Relaxed point defects in Mg2GaSbN4 (Pmn21)

Each is one defect in a periodic cell, named by the atoms that it adds and removes. Nearby atoms may have rearranged, and its site needn't be the most stable one. Unless it was free, the lattice is the bulk crystal's, which may come from another functional.

One interstitial Ni atom (Ga8Mg16N32NiSb8, charge +2, atomic moments summing to 1.9 μB), loosely relaxed in r2SCAN:
65
Lattice="6.5499 5.8716 -5.3396 6.5499 -5.8716 -5.3396 -6.5499 5.8716 -5.3396" pbc="T T T"
Mg 4.749 4.79 -13.185
N 5.002 6.871 -12.828
N 6.552 3.88 -12.744
N 3.169 3.788 -12.609
Mg 1.7 1.001 -10.752
Mg 11.404 1.001 -10.755
Mg 4.922 0.989 -10.673
Mg 8.183 0.989 -10.673
Ga 3.252 3.864 -10.669
Sb 6.553 3.871 -10.71
Mg 1.641 6.813 -10.666
Mg 4.93 6.855 -10.679
N 4.89 4.847 -10.151
N 1.638 4.81 -10.064
N 3.286 2.043 -10.008
N 6.552 2.023 -9.994
N 9.819 2.044 -10.009
N 0.003 7.846 -9.989
N 3.271 7.938 -10.048
N 0.003 1.956 -9.921
Ni -0.003 0.085 -8.945
Mg 4.942 -0.981 -7.977
Mg 8.162 -0.982 -7.977
Sb 3.283 1.996 -8.024
Ga 6.554 1.955 -8.043
Sb 9.824 1.996 -8.025
Mg -1.653 4.937 -7.977
Mg 1.658 4.937 -7.977
Mg 4.912 4.871 -8.048
Sb 3.297 7.848 -8.049
Ga 0.003 7.863 -8.046
Ga 0.005 2.2 -7.916
Mg 1.805 -1.079 -7.85
N 1.556 1.001 -7.485
N 4.934 6.852 -7.468
N 4.923 1.013 -7.416
N 8.185 1.012 -7.416
N 6.552 3.801 -7.391
N -1.622 6.931 -7.427
N 1.629 6.931 -7.428
N 3.383 -2.082 -7.269
N 6.552 -2.097 -7.339
N -3.275 3.85 -7.286
N 0.003 3.949 -7.285
N 3.281 3.851 -7.286
Sb 6.552 3.784 -5.41
Ga 3.302 -2.006 -5.33
Sb 6.552 -2.03 -5.35
Mg 4.915 0.942 -5.326
Mg 1.626 0.984 -5.339
Ga -3.265 3.909 -5.335
Sb 0.002 3.911 -5.288
Ga 3.269 3.909 -5.334
N 1.664 -1.024 -4.81
N 4.916 -1.062 -4.725
N 0.002 2.032 -4.655
N 3.284 2.066 -4.708
N -4.992 4.885 -4.682
N -1.664 4.874 -4.724
N 1.668 4.874 -4.724
N 4.996 4.885 -4.682
Mg 1.643 -1.001 -2.707
Ga 0.003 1.951 -2.703
Sb 3.258 1.975 -2.709
N 1.621 0.979 -2.128

One interstitial Ni atom (Ga8Mg16N32NiSb8, charge +4), loosely relaxed in r2SCAN:
65
Lattice="6.5499 5.8716 -5.3396 6.5499 -5.8716 -5.3396 -6.5499 5.8716 -5.3396" pbc="T T T"
Mg 4.919 4.943 -13.359
N 4.935 6.933 -12.835
N 6.506 3.816 -12.691
N 3.121 3.782 -12.545
Ni 1.665 2.915 -11.444
Mg 4.926 0.986 -10.677
Mg 8.193 0.999 -10.7
Mg 11.464 0.965 -10.687
Sb 6.588 3.882 -10.697
Mg 1.643 6.848 -10.717
Mg 4.952 6.91 -10.718
Ga 3.513 4.035 -10.592
Mg 1.648 0.725 -10.483
N 1.611 4.707 -10.225
N 0.094 2.111 -10.098
N 3.191 2.139 -10.137
N 5.011 4.955 -10.056
N 6.541 2.043 -9.987
N 9.856 2.094 -10.044
N -0.024 7.819 -9.991
N 3.289 7.877 -10.035
Mg 4.897 -0.95 -8.071
Mg 8.174 -0.875 -8.074
Mg 1.643 -1.025 -7.976
Ga 0.015 1.998 -8.04
Sb 3.25 2.039 -8.043
Ga 6.565 2.02 -8.047
Sb 9.814 2.051 -8.048
Mg 1.638 4.901 -8.018
Mg 4.938 4.93 -7.959
Ga 0.028 7.842 -8.043
Sb 3.281 7.868 -8.042
Mg -1.686 4.931 -7.896
N 1.62 1.013 -7.523
N 4.908 1.045 -7.528
N 8.178 1.058 -7.45
N 1.634 6.889 -7.463
N -0.007 3.832 -7.416
N 3.274 3.884 -7.359
N -1.597 6.919 -7.406
N 4.93 6.91 -7.416
N 3.328 -2.016 -7.299
N 6.543 3.835 -7.338
N -3.304 3.881 -7.289
N 6.681 -2.11 -7.204
Ga 3.181 -1.96 -5.359
Mg 1.62 0.995 -5.404
Mg 4.873 1.044 -5.423
Ga -3.273 3.832 -5.352
Sb 0.012 3.895 -5.4
Ga 3.261 3.944 -5.397
Sb 6.53 3.804 -5.347
Sb 6.262 -1.847 -5.214
N -1.649 4.843 -4.793
N 4.893 4.831 -4.751
N 1.647 4.874 -4.792
N 1.632 -0.962 -4.731
N 4.695 -0.876 -4.666
N 0.025 2.051 -4.657
N 3.249 2.087 -4.745
N -4.907 4.697 -4.696
Sb 3.382 1.974 -2.786
Ga -0.08 1.965 -2.744
Mg 1.618 -0.97 -2.623
N 1.644 1.27 -1.911

One interstitial Ni atom (Ga8Mg16N32NiSb8), loosely relaxed in r2SCAN:
65
Lattice="6.5499 5.8716 -5.3396 6.5499 -5.8716 -5.3396 -6.5499 5.8716 -5.3396" pbc="T T T"
Mg 4.966 4.931 -13.414
N 3.325 3.899 -12.766
N 4.914 6.9 -12.778
N 6.558 3.815 -12.723
Ga 3.517 4.031 -10.877
Mg 1.588 0.868 -10.747
Mg 4.932 0.932 -10.701
Mg 8.18 0.962 -10.674
Mg 11.436 0.956 -10.703
Sb 6.61 3.846 -10.73
Mg 1.608 6.883 -10.703
Mg 4.931 6.877 -10.697
N 5.019 4.894 -10.118
N 1.475 4.977 -10.082
N 3.286 1.864 -10.047
N -0.048 1.989 -9.998
N 6.542 2.003 -10.001
N 9.812 2.041 -10.048
N -0.026 7.884 -9.998
N 3.271 7.912 -10.047
Ni 1.927 3.159 -9.804
Mg 4.879 -0.959 -8.051
Ga 0 7.849 -8.053
Mg 1.642 -0.976 -8.033
Mg 8.176 -0.965 -8.015
Ga 0.001 1.979 -8.03
Sb 3.258 1.985 -8.007
Ga 6.537 1.975 -8.046
Sb 9.822 2.005 -8.05
Mg -1.644 4.889 -8.011
Mg 1.63 4.923 -7.956
Mg 4.906 4.889 -8.019
Sb 3.268 7.874 -8.049
N 8.17 1.031 -7.452
N 4.916 6.893 -7.452
N 6.515 -2.046 -7.421
N 1.604 0.994 -7.398
N 4.93 1.018 -7.42
N -0.01 3.817 -7.353
N 6.55 3.815 -7.389
N -1.623 6.895 -7.449
N 1.621 6.918 -7.42
N 3.269 -2.018 -7.335
N -3.281 3.853 -7.327
N 3.295 3.856 -7.281
Ga 3.243 -1.996 -5.383
Sb 6.421 -1.976 -5.431
Sb 6.531 3.848 -5.393
Ga -3.28 3.879 -5.38
Sb -0.001 3.854 -5.362
Mg 1.632 0.958 -5.321
Mg 4.897 0.966 -5.333
Ga 3.273 3.886 -5.345
N 1.663 -1.039 -4.764
N 4.806 -1.027 -4.76
N -4.918 4.8 -4.78
N -1.656 4.825 -4.784
N 1.641 4.843 -4.766
N 4.905 4.848 -4.793
N 0.005 2.008 -4.653
N 3.266 2.048 -4.692
Mg 1.641 -0.988 -2.687
Ga -0.013 1.974 -2.714
Sb 3.278 1.999 -2.703
N 1.618 1.019 -2.135

One interstitial Ni atom (Ga8Mg16N32NiSb8, charge +1, atomic moments summing to 0.9 μB), loosely relaxed in r2SCAN:
65
Lattice="6.5499 5.8716 -5.3396 6.5499 -5.8716 -5.3396 -6.5499 5.8716 -5.3396" pbc="T T T"
Mg 4.942 4.913 -13.404
N 4.921 6.889 -12.788
N 6.545 3.82 -12.716
N 3.291 3.873 -12.746
Ga 3.464 3.941 -10.864
Mg 1.639 0.846 -10.774
Mg 4.926 0.947 -10.707
Mg 8.192 0.981 -10.67
Mg 11.474 0.96 -10.693
Sb 6.578 3.847 -10.724
Mg 1.626 6.883 -10.697
Mg 4.919 6.854 -10.697
N 1.536 4.94 -10.074
N 4.948 4.86 -10.116
N 0.038 2.024 -10.006
N 3.282 1.982 -10.026
N 6.536 2.003 -9.995
N 9.848 2.051 -10.049
N -0.012 7.879 -9.992
N 3.281 7.909 -10.04
Ni 1.74 3.106 -9.695
Mg 4.872 -0.959 -8.08
Sb 9.83 2.007 -8.051
Mg 1.636 -0.99 -8.028
Mg 8.187 -0.956 -8.046
Ga -0.005 1.967 -7.998
Sb 3.293 1.964 -7.962
Ga 6.557 1.977 -8.044
Mg -1.644 4.891 -7.997
Mg 4.912 4.893 -8.015
Ga 0.002 7.857 -8.046
Sb 3.281 7.88 -8.042
Mg 1.622 4.96 -7.907
N 6.521 -2.038 -7.457
N 8.184 1.026 -7.45
N -1.627 6.901 -7.452
N 1.621 0.988 -7.413
N 4.955 1.002 -7.419
N -0.006 3.813 -7.359
N 6.548 3.811 -7.382
N 1.628 6.94 -7.411
N 4.932 6.898 -7.441
N 3.279 -2.01 -7.33
N -3.28 3.851 -7.329
N 3.284 3.852 -7.318
Sb 6.379 -1.941 -5.492
Ga 3.229 -1.988 -5.384
Sb 6.539 3.845 -5.386
Ga -3.277 3.867 -5.383
Sb -0.006 3.858 -5.364
Ga 3.274 3.904 -5.365
Mg 1.628 0.955 -5.328
Mg 4.907 0.985 -5.331
N 1.642 -1.04 -4.766
N 4.811 -1.006 -4.755
N -4.906 4.8 -4.776
N -1.663 4.838 -4.802
N 4.907 4.847 -4.793
N 1.643 4.85 -4.791
N -0.001 2.004 -4.667
N 3.264 2.059 -4.723
Mg 1.638 -0.996 -2.69
Ga -0.006 1.961 -2.731
Sb 3.28 1.991 -2.735
N 1.626 1.017 -2.145

One interstitial Ni atom (Ga8Mg16N32NiSb8, charge +3, atomic moments summing to 0.9 μB), loosely relaxed in r2SCAN:
65
Lattice="6.5499 5.8716 -5.3396 6.5499 -5.8716 -5.3396 -6.5499 5.8716 -5.3396" pbc="T T T"
Mg 4.892 4.931 -13.34
N 4.945 6.936 -12.838
N 6.496 3.817 -12.685
N 3.126 3.768 -12.552
Ni 1.665 2.9 -11.486
Mg 4.941 0.988 -10.668
Mg 8.204 0.994 -10.696
Mg 11.48 0.976 -10.683
Sb 6.581 3.878 -10.691
Mg 1.649 6.846 -10.709
Mg 4.947 6.903 -10.718
Ga 3.489 3.979 -10.565
Mg 1.689 0.757 -10.464
N 1.608 4.731 -10.229
N 0.101 2.118 -10.121
N 3.264 2.092 -10.063
N 4.99 4.94 -10.064
N 6.565 2.037 -9.982
N 9.86 2.092 -10.046
N -0.014 7.833 -9.986
N 3.291 7.887 -10.032
Mg 4.883 -0.955 -8.07
Mg 8.146 -0.888 -8.055
Ga 0.029 2.008 -8.059
Mg 1.621 -1.018 -7.977
Sb 3.289 2.025 -8.026
Ga 6.571 2.01 -8.038
Sb 9.821 2.05 -8.05
Mg 1.635 4.896 -8.037
Mg 4.933 4.934 -7.964
Ga 0.027 7.846 -8.038
Sb 3.275 7.879 -8.037
Mg -1.675 4.922 -7.906
N 1.63 1.018 -7.521
N 4.936 1.032 -7.479
N 1.634 6.885 -7.46
N 8.191 1.057 -7.445
N -0.001 3.832 -7.405
N 3.274 3.883 -7.352
N -1.596 6.914 -7.409
N 4.925 6.916 -7.418
N 3.288 -2.007 -7.301
N 6.555 -2.031 -7.297
N 6.542 3.836 -7.339
N -3.305 3.882 -7.295
Ga 3.184 -1.956 -5.359
Mg 1.616 0.995 -5.404
Mg 4.888 1.032 -5.398
Ga -3.274 3.841 -5.356
Sb 0.007 3.892 -5.393
Ga 3.259 3.947 -5.395
Sb 6.274 -1.84 -5.293
Sb 6.526 3.817 -5.346
N 3.255 2.083 -4.753
N -1.656 4.847 -4.802
N 1.645 4.871 -4.78
N 1.626 -0.963 -4.729
N 4.711 -0.895 -4.664
N 0.022 2.046 -4.656
N -4.911 4.714 -4.703
N 4.89 4.838 -4.743
Sb 3.373 1.963 -2.79
Ga -0.085 2 -2.736
Mg 1.615 -0.949 -2.616
N 1.64 1.235 -1.941
